Relaxed structures from a DFT study of S on Cu's site at the 1/2⟨110⟩ 60° dislocation in Cu (Fm-3m)

They can include metastable forms and reference structures, such as a clean host or a free molecule. Learned potentials proposed many of the starting structures, and made any amorphous part.

The defect in the dipole's cell (Cu629S), relaxed in PBEsol with the first 426 atoms held:
630
Lattice="38.3183 0 -0.6299 1.134 24.7042 0.6525 0 0 7.559" pbc="T T T"
Cu 18.339 0.992 -0.262
Cu 22.832 0.849 -0.23
Cu 19.851 2.97 -0.183
Cu 24.316 2.868 -0.147
Cu 28.772 2.868 -0.083
Cu 25.798 4.902 -0.086
Cu 21.376 4.965 -0.121
Cu 16.905 5.121 -0.135
Cu 22.924 6.986 -0.073
Cu 27.272 6.958 -0.053
Cu 31.613 7.018 -0.056
Cu 18.603 7.118 -0.092
Cu 35.933 7.139 -0.117
Cu 33.232 2.956 -0.027
Cu 37.722 3.107 0.033
Cu 30.205 4.933 -0.049
Cu 34.618 5.036 -0.019
Cu 24.434 9.028 -0.037
Cu 20.152 9.137 -0.045
Cu 21.645 11.161 -0.004
Cu 20.353 15.375 0.083
Cu 21.868 17.389 0.132
Cu 1.882 7.311 0.271
Cu 22.476 23.546 0.329
Cu 2.519 1.179 0.718
Cu 0.779 5.183 0.729
Cu 3.948 3.23 0.837
Cu 7.054 1.239 0.867
Cu 20.588 0.906 1.011
Cu 16.083 1.089 0.986
Cu 11.574 1.232 0.953
Cu 8.514 3.272 1.002
Cu 5.376 5.264 1.049
Cu 25.073 0.823 1.06
Cu 22.087 2.905 1.091
Cu 26.544 2.857 1.143
Cu 17.604 3.058 1.067
Cu 13.071 3.241 1.051
Cu 19.151 5.034 1.129
Cu 14.624 5.216 1.125
Cu 9.965 5.306 1.124
Cu 38.073 7.225 1.056
Cu 31.001 2.902 1.207
Cu 23.59 4.921 1.154
Cu 28.002 4.907 1.194
Cu 32.408 4.977 1.225
Cu 20.756 7.04 1.176
Cu 25.098 6.959 1.198
Cu 29.444 6.98 1.209
Cu 33.777 7.071 1.185
Cu 16.478 7.215 1.163
Cu 8.213 7.37 1.197
Cu 12.332 7.409 1.169
Cu 26.582 9.021 1.222
Cu 22.288 9.067 1.22
Cu 18.027 9.23 1.212
Cu 13.807 9.441 1.219
Cu 9.595 9.493 1.25
Cu 35.471 3.026 1.258
Cu 36.843 5.107 1.274
Cu 5.38 9.435 1.33
Cu 23.778 11.107 1.253
Cu 19.519 11.247 1.256
Cu 6.79 11.538 1.327
Cu 15.279 11.455 1.26
Cu 11.032 11.574 1.276
Cu 20.992 13.262 1.296
Cu 16.753 13.47 1.3
Cu 8.23 13.638 1.325
Cu 12.496 13.624 1.302
Cu 18.243 15.485 1.344
Cu 9.696 15.72 1.333
Cu 13.987 15.659 1.337
Cu 6.839 17.767 1.347
Cu 3.883 19.775 1.335
Cu 2.234 23.81 1.326
Cu 4.005 7.338 1.35
Cu 2.533 11.462 1.442
Cu 3.964 13.57 1.393
Cu 5.401 15.675 1.358
Cu 19.789 17.499 1.393
Cu 15.524 17.684 1.382
Cu 11.186 17.778 1.36
Cu 21.692 19.502 1.432
Cu 17.148 19.687 1.429
Cu 8.288 19.837 1.367
Cu 12.703 19.811 1.406
Cu 5.296 21.849 1.355
Cu 9.753 21.882 1.421
Cu 6.732 23.905 1.412
Cu 1.119 9.351 1.524
Cu 18.7 21.659 1.49
Cu 14.21 21.822 1.469
Cu 15.713 23.815 1.548
Cu 11.227 23.913 1.505
Cu 20.22 23.628 1.573
Cu 0.26 1.11 1.93
Cu 1.669 3.186 1.986
Cu 4.785 1.219 2.052
Cu 9.318 1.248 2.18
Cu 13.827 1.177 2.232
Cu 6.231 3.251 2.2
Cu 3.078 5.236 2.17
Cu 22.832 0.849 2.29
Cu 18.339 0.992 2.257
Cu 19.851 2.97 2.336
Cu 15.343 3.156 2.32
Cu 10.794 3.279 2.294
Cu 24.316 2.868 2.373
Cu 28.772 2.868 2.437
Cu 25.798 4.902 2.434
Cu 21.376 4.965 2.399
Cu 16.905 5.121 2.384
Cu 7.662 5.286 2.365
Cu 12.299 5.29 2.387
Cu 22.924 6.986 2.447
Cu 18.603 7.118 2.427
Cu 35.933 7.139 2.403
Cu 14.389 7.326 2.424
Cu 10.282 7.41 2.438
Cu 33.232 2.956 2.492
Cu 30.205 4.933 2.47
Cu 34.618 5.036 2.501
Cu 27.272 6.958 2.466
Cu 31.613 7.018 2.463
Cu 6.117 7.343 2.503
Cu 24.434 9.028 2.483
Cu 20.152 9.137 2.475
Cu 15.915 9.339 2.473
Cu 7.49 9.461 2.54
Cu 11.7 9.499 2.49
Cu 21.645 11.161 2.515
Cu 17.398 11.351 2.517
Cu 13.156 11.537 2.525
Cu 37.722 3.107 2.552
Cu 4.665 11.505 2.634
Cu 8.911 11.566 2.556
Cu 18.872 13.364 2.558
Cu 6.098 13.609 2.611
Cu 10.362 13.648 2.569
Cu 14.627 13.561 2.56
Cu 20.353 15.375 2.603
Cu 16.121 15.583 2.602
Cu 7.548 15.706 2.6
Cu 11.843 15.705 2.593
Cu 4.669 17.732 2.61
Cu 13.359 17.744 2.632
Cu 9.011 17.784 2.611
Cu 6.086 19.815 2.609
Cu 10.493 19.836 2.647
Cu 3.066 21.799 2.589
Cu 7.524 21.876 2.647
Cu 4.482 23.87 2.623
Cu 3.256 9.406 2.669
Cu 21.868 17.389 2.652
Cu 17.672 17.601 2.65
Cu 19.401 19.596 2.692
Cu 14.919 19.76 2.68
Cu 16.449 21.751 2.742
Cu 11.98 21.866 2.709
Cu 8.982 23.918 2.724
Cu 1.882 7.311 2.79
Cu 20.964 21.561 2.758
Cu 22.476 23.546 2.849
Cu 17.964 23.725 2.821
Cu 13.468 23.881 2.791
Cu 2.519 1.179 3.238
Cu 0.779 5.183 3.249
Cu 7.054 1.239 3.387
Cu 3.948 3.23 3.357
Cu 20.588 0.906 3.531
Cu 16.083 1.089 3.505
Cu 11.574 1.232 3.472
Cu 8.514 3.272 3.521
Cu 25.073 0.823 3.579
Cu 22.087 2.905 3.61
Cu 17.604 3.058 3.587
Cu 13.071 3.241 3.571
Cu 19.151 5.034 3.649
Cu 14.624 5.216 3.644
Cu 5.376 5.264 3.569
Cu 9.965 5.306 3.644
Cu 38.073 7.225 3.576
Cu 26.544 2.857 3.662
Cu 31.001 2.902 3.727
Cu 23.59 4.921 3.674
Cu 28.002 4.907 3.713
Cu 32.408 4.977 3.744
Cu 20.756 7.04 3.696
Cu 25.098 6.959 3.718
Cu 29.444 6.98 3.729
Cu 33.777 7.071 3.705
Cu 16.478 7.215 3.683
Cu 8.213 7.37 3.717
Cu 12.332 7.409 3.689
Cu 26.582 9.021 3.741
Cu 22.288 9.067 3.739
Cu 18.027 9.23 3.732
Cu 13.807 9.441 3.739
Cu 35.471 3.026 3.777
Cu 36.843 5.107 3.793
Cu 5.38 9.435 3.849
Cu 9.595 9.493 3.769
Cu 23.778 11.107 3.772
Cu 19.519 11.247 3.776
Cu 6.79 11.538 3.847
Cu 15.279 11.455 3.779
Cu 11.032 11.574 3.796
Cu 20.992 13.262 3.816
Cu 16.753 13.47 3.819
Cu 8.23 13.638 3.844
Cu 12.496 13.624 3.822
Cu 2.234 23.81 3.846
Cu 4.005 7.338 3.87
Cu 3.964 13.57 3.913
Cu 18.243 15.485 3.864
Cu 5.401 15.675 3.878
Cu 9.696 15.72 3.853
Cu 13.987 15.659 3.857
Cu 19.789 17.499 3.913
Cu 15.524 17.684 3.902
Cu 6.839 17.767 3.866
Cu 11.186 17.778 3.88
Cu 17.148 19.687 3.948
Cu 3.883 19.775 3.854
Cu 8.288 19.837 3.887
Cu 12.703 19.811 3.925
Cu 5.296 21.849 3.875
Cu 9.753 21.882 3.941
Cu 6.732 23.905 3.932
Cu 1.119 9.351 4.043
Cu 2.533 11.462 3.961
Cu 21.692 19.502 3.951
Cu 18.7 21.659 4.01
Cu 14.21 21.822 3.989
Cu 11.227 23.913 4.024
Cu 20.22 23.628 4.093
Cu 15.713 23.815 4.068
Cu 0.26 1.11 4.449
Cu 1.669 3.186 4.505
Cu 4.785 1.219 4.571
Cu 9.318 1.248 4.7
Cu 6.231 3.251 4.719
Cu 3.078 5.236 4.69
Cu 22.832 0.849 4.81
Cu 18.339 0.992 4.777
Cu 13.827 1.177 4.751
Cu 15.343 3.156 4.84
Cu 10.794 3.279 4.814
Cu 24.316 2.868 4.892
Cu 19.851 2.97 4.856
Cu 21.376 4.965 4.919
Cu 16.905 5.121 4.904
Cu 7.662 5.286 4.885
Cu 12.299 5.29 4.907
Cu 18.603 7.118 4.947
Cu 35.933 7.139 4.922
Cu 14.389 7.326 4.943
Cu 28.772 2.868 4.956
Cu 33.232 2.956 5.012
Cu 25.798 4.902 4.953
Cu 30.205 4.933 4.99
Cu 34.618 5.036 5.02
Cu 22.924 6.986 4.966
Cu 27.272 6.958 4.986
Cu 31.613 7.018 4.983
Cu 6.117 7.343 5.022
Cu 10.282 7.41 4.958
Cu 24.434 9.028 5.003
Cu 20.152 9.137 4.994
Cu 15.915 9.339 4.992
Cu 11.7 9.499 5.01
Cu 21.645 11.161 5.035
Cu 17.398 11.351 5.037
Cu 13.156 11.537 5.045
Cu 37.722 3.107 5.072
Cu 7.49 9.461 5.06
Cu 8.911 11.566 5.076
Cu 18.872 13.364 5.078
Cu 6.098 13.609 5.131
Cu 10.362 13.648 5.089
Cu 14.627 13.561 5.08
Cu 20.353 15.375 5.122
Cu 16.121 15.583 5.122
Cu 7.548 15.706 5.12
Cu 11.843 15.705 5.113
Cu 4.669 17.732 5.129
Cu 9.011 17.784 5.13
Cu 6.086 19.815 5.129
Cu 3.066 21.799 5.109
Cu 4.482 23.87 5.142
Cu 3.256 9.406 5.188
Cu 4.665 11.505 5.153
Cu 21.868 17.389 5.172
Cu 17.672 17.601 5.17
Cu 13.359 17.744 5.151
Cu 19.401 19.596 5.211
Cu 10.493 19.836 5.167
Cu 14.919 19.76 5.199
Cu 7.524 21.876 5.167
Cu 11.98 21.866 5.229
Cu 8.982 23.918 5.244
Cu 1.882 7.311 5.31
Cu 20.964 21.561 5.278
Cu 16.449 21.751 5.262
Cu 17.964 23.725 5.341
Cu 13.468 23.881 5.311
Cu 22.476 23.546 5.368
Cu 2.519 1.179 5.758
Cu 0.779 5.183 5.768
Cu 7.054 1.239 5.907
Cu 3.948 3.23 5.877
Cu 16.083 1.089 6.025
Cu 11.574 1.232 5.992
Cu 8.514 3.272 6.041
Cu 25.073 0.823 6.099
Cu 20.588 0.906 6.05
Cu 22.087 2.905 6.13
Cu 17.604 3.058 6.107
Cu 13.071 3.241 6.09
Cu 5.376 5.264 6.088
Cu 38.073 7.225 6.096
Cu 26.544 2.857 6.182
Cu 31.001 2.902 6.247
Cu 23.59 4.921 6.194
Cu 28.002 4.907 6.233
Cu 19.151 5.034 6.168
Cu 14.624 5.216 6.164
Cu 9.965 5.306 6.164
Cu 20.756 7.04 6.215
Cu 25.098 6.959 6.237
Cu 29.444 6.98 6.249
Cu 33.777 7.071 6.224
Cu 16.478 7.215 6.202
Cu 8.213 7.37 6.236
Cu 12.332 7.409 6.209
Cu 35.471 3.026 6.297
Cu 32.408 4.977 6.264
Cu 36.843 5.107 6.313
Cu 26.582 9.021 6.261
Cu 22.288 9.067 6.259
Cu 18.027 9.23 6.251
Cu 13.807 9.441 6.258
Cu 9.595 9.493 6.289
Cu 23.778 11.107 6.292
Cu 19.519 11.247 6.296
Cu 15.279 11.455 6.299
Cu 11.032 11.574 6.316
Cu 20.992 13.262 6.335
Cu 16.753 13.47 6.339
Cu 12.496 13.624 6.342
Cu 4.005 7.338 6.389
Cu 5.38 9.435 6.369
Cu 6.79 11.538 6.367
Cu 3.964 13.57 6.433
Cu 8.23 13.638 6.364
Cu 18.243 15.485 6.384
Cu 5.401 15.675 6.397
Cu 9.696 15.72 6.373
Cu 13.987 15.659 6.377
Cu 19.789 17.499 6.433
Cu 15.524 17.684 6.422
Cu 6.839 17.767 6.386
Cu 11.186 17.778 6.4
Cu 3.883 19.775 6.374
Cu 8.288 19.837 6.406
Cu 12.703 19.811 6.445
Cu 5.296 21.849 6.395
Cu 2.234 23.81 6.365
Cu 2.533 11.462 6.481
Cu 21.692 19.502 6.471
Cu 17.148 19.687 6.468
Cu 18.7 21.659 6.53
Cu 14.21 21.822 6.509
Cu 9.753 21.882 6.461
Cu 6.732 23.905 6.452
Cu 11.227 23.913 6.544
Cu 1.119 9.351 6.563
Cu 20.22 23.628 6.614
Cu 15.713 23.815 6.588
Cu 0.26 1.11 6.969
Cu 1.669 3.186 7.025
Cu 4.785 1.219 7.091
Cu 9.318 1.248 7.22
Cu 6.231 3.251 7.239
Cu 3.078 5.236 7.209
Cu 13.827 1.177 7.271
Cu 10.794 3.279 7.334
Cu 15.343 3.156 7.359
Cu 7.662 5.286 7.405
Cu 12.299 5.29 7.426
Cu 6.117 7.343 7.542
Cu 14.389 7.326 7.463
Cu 10.282 7.41 7.478
Cu 15.915 9.339 7.512
Cu 11.7 9.499 7.53
Cu 7.49 9.461 7.58
Cu 17.398 11.351 7.556
Cu 13.156 11.537 7.565
Cu 8.911 11.566 7.595
Cu 18.872 13.364 7.599
Cu 10.362 13.648 7.61
Cu 14.627 13.561 7.599
Cu 16.121 15.583 7.641
Cu 7.548 15.706 7.64
Cu 11.843 15.705 7.633
Cu 4.669 17.732 7.649
Cu 6.086 19.815 7.648
Cu 3.066 21.799 7.628
Cu 3.256 9.406 7.708
Cu 4.665 11.505 7.673
Cu 6.098 13.609 7.651
Cu 17.672 17.601 7.689
Cu 13.359 17.744 7.671
Cu 9.011 17.784 7.651
Cu 19.401 19.596 7.732
Cu 10.493 19.836 7.686
Cu 14.919 19.76 7.72
Cu 7.524 21.876 7.688
Cu 11.98 21.866 7.75
Cu 4.482 23.87 7.662
Cu 20.964 21.561 7.798
Cu 16.449 21.751 7.781
Cu 8.982 23.918 7.763
Cu 13.468 23.881 7.83
Cu 17.964 23.725 7.86
Cu 37.303 9.266 -0.255
Cu 27.319 0.824 -0.152
Cu 34.449 11.234 -0.18
Cu 31.819 0.883 -0.053
Cu 33.024 9.119 -0.107
Cu 30.176 11.137 -0.065
Cu 31.61 13.236 -0.099
Cu 36.319 1.025 0.008
Cu 28.729 9.039 -0.048
Cu 25.911 11.091 -0.017
Cu 23.115 13.19 0.029
Cu 27.358 13.179 -0.008
Cu 28.775 15.285 0.002
Cu 30.157 17.4 0.041
Cu 24.565 15.238 0.062
Cu 25.971 17.339 0.115
Cu 24.02 19.44 0.17
Cu 28.64 19.461 0.201
Cu 25.51 21.46 0.269
Cu 30.076 21.493 0.385
Cu 26.984 23.495 0.389
Cu 33.256 19.475 0.504
Cu 31.526 23.522 0.547
Cu 34.632 21.558 0.61
Cu 36.038 23.645 0.639
Cu 37.782 19.654 0.674
Cu 39.152 21.735 0.679
Cu 36.517 17.542 0.83
Cu 38.012 13.448 0.899
Cu 36.584 11.312 0.992
Cu 35.172 15.398 0.981
Cu 35.166 9.185 1.092
Cu 32.312 11.175 1.146
Cu 33.745 13.289 1.086
Cu 29.57 0.84 1.165
Cu 34.068 0.948 1.238
Cu 30.877 9.072 1.191
Cu 28.044 11.107 1.225
Cu 29.479 13.204 1.217
Cu 30.884 15.279 1.203
S 32.204 17.437 1.209
Cu 25.238 13.164 1.275
Cu 22.459 15.279 1.335
Cu 26.667 15.253 1.299
Cu 1.112 15.574 1.439
Cu 23.918 17.323 1.385
Cu 28.043 17.376 1.352
Cu 2.504 17.684 1.364
Cu 26.346 19.438 1.436
Cu 30.917 19.494 1.538
Cu 23.236 21.485 1.509
Cu 27.789 21.476 1.568
Cu 24.728 23.501 1.611
Cu 29.251 23.505 1.713
Cu 32.372 21.5 1.792
Cu 35.545 19.578 1.886
Cu 36.908 21.657 1.911
Cu 33.784 23.575 1.86
Cu 38.303 23.736 1.929
Cu 38.662 17.621 2.025
Cu 37.297 15.496 2.144
Cu 38.717 11.397 2.158
Cu 34.35 17.458 2.187
Cu 37.302 9.267 2.264
Cu 34.449 11.238 2.338
Cu 35.882 13.359 2.251
Cu 27.32 0.825 2.366
Cu 33.024 9.12 2.412
Cu 31.609 13.237 2.424
Cu 33.019 15.325 2.378
Cu 31.819 0.883 2.467
Cu 36.323 1.03 2.527
Cu 28.731 9.039 2.472
Cu 25.911 11.091 2.503
Cu 30.178 11.136 2.454
Cu 23.115 13.19 2.549
Cu 27.358 13.178 2.513
Cu 28.774 15.281 2.521
Cu 24.564 15.237 2.581
Cu 3.255 15.631 2.649
Cu 25.968 17.338 2.634
Cu 30.113 17.401 2.59
Cu 1.679 19.72 2.583
Cu 1.829 13.518 2.711
Cu 24.02 19.44 2.689
Cu 28.64 19.463 2.721
Cu 25.511 21.46 2.789
Cu 30.076 21.494 2.904
Cu 26.984 23.495 2.908
Cu 33.307 19.558 3.074
Cu 34.664 21.594 3.13
Cu 31.524 23.526 3.063
Cu 37.783 19.653 3.192
Cu 39.152 21.734 3.198
Cu 36.053 23.66 3.158
Cu 36.494 17.544 3.333
Cu 38.013 13.446 3.419
Cu 36.585 11.312 3.512
Cu 35.157 15.411 3.497
Cu 35.166 9.186 3.612
Cu 33.745 13.29 3.606
Cu 29.572 0.839 3.686
Cu 30.877 9.073 3.71
Cu 28.042 11.104 3.746
Cu 32.313 11.177 3.664
Cu 29.478 13.202 3.739
Cu 30.882 15.295 3.733
Cu 32.249 17.41 3.704
Cu 34.069 0.95 3.758
Cu 25.238 13.164 3.795
Cu 26.667 15.253 3.817
Cu 22.459 15.28 3.855
Cu 23.922 17.324 3.907
Cu 28.036 17.379 3.877
Cu 2.504 17.683 3.884
Cu 1.114 15.572 3.959
Cu 26.347 19.438 3.955
Cu 23.235 21.485 4.029
Cu 30.939 19.493 4.056
Cu 27.79 21.477 4.087
Cu 24.728 23.502 4.13
Cu 29.25 23.51 4.229
Cu 32.366 21.522 4.314
Cu 35.552 19.585 4.407
Cu 36.91 21.66 4.431
Cu 33.788 23.58 4.381
Cu 38.303 23.737 4.449
Cu 38.655 17.621 4.536
Cu 38.717 11.397 4.678
Cu 37.291 15.496 4.659
Cu 34.387 17.457 4.721
Cu 37.303 9.265 4.784
Cu 35.881 13.362 4.768
Cu 27.321 0.822 4.887
Cu 33.024 9.121 4.932
Cu 34.449 11.237 4.856
Cu 31.609 13.232 4.943
Cu 33.02 15.34 4.89
Cu 31.819 0.882 4.987
Cu 36.322 1.029 5.048
Cu 28.73 9.038 4.992
Cu 25.912 11.092 5.023
Cu 30.176 11.134 4.975
Cu 27.358 13.179 5.032
Cu 28.768 15.284 5.042
Cu 23.115 13.189 5.068
Cu 24.566 15.238 5.102
Cu 30.142 17.404 5.083
Cu 1.678 19.719 5.103
Cu 1.829 13.518 5.231
Cu 3.256 15.631 5.168
Cu 25.976 17.34 5.16
Cu 24.023 19.441 5.209
Cu 28.637 19.466 5.239
Cu 25.511 21.461 5.308
Cu 30.066 21.509 5.42
Cu 26.984 23.495 5.427
Cu 33.266 19.515 5.544
Cu 34.648 21.58 5.648
Cu 31.527 23.522 5.589
Cu 37.781 19.656 5.714
Cu 39.152 21.735 5.718
Cu 36.047 23.656 5.679
Cu 38.012 13.447 5.938
Cu 36.527 17.544 5.856
Cu 36.585 11.31 6.03
Cu 35.163 15.401 6.018
Cu 35.165 9.186 6.131
Cu 33.746 13.282 6.122
Cu 29.571 0.839 6.205
Cu 30.877 9.072 6.231
Cu 32.313 11.174 6.187
Cu 30.884 15.297 6.234
Cu 32.266 17.395 6.185
Cu 34.066 0.947 6.278
Cu 28.043 11.106 6.264
Cu 25.239 13.165 6.314
Cu 29.478 13.205 6.254
Cu 26.669 15.255 6.34
Cu 22.459 15.279 6.374
Cu 23.92 17.324 6.424
Cu 28.056 17.381 6.4
Cu 2.5 17.684 6.401
Cu 1.112 15.573 6.476
Cu 26.345 19.439 6.476
Cu 30.91 19.503 6.546
Cu 23.235 21.485 6.548
Cu 27.788 21.476 6.609
Cu 24.728 23.501 6.65
Cu 32.369 21.496 6.836
Cu 29.251 23.506 6.755
Cu 35.541 19.58 6.925
Cu 33.784 23.572 6.902
Cu 36.904 21.658 6.951
Cu 38.302 23.736 6.969
Cu 38.663 17.622 7.064
Cu 38.717 11.397 7.198
Cu 37.297 15.497 7.18
Cu 34.431 17.437 7.205
Cu 35.882 13.356 7.287
Cu 33.032 15.319 7.393
Cu 1.678 19.72 7.623
Cu 3.254 15.631 7.688
Cu 1.828 13.519 7.751
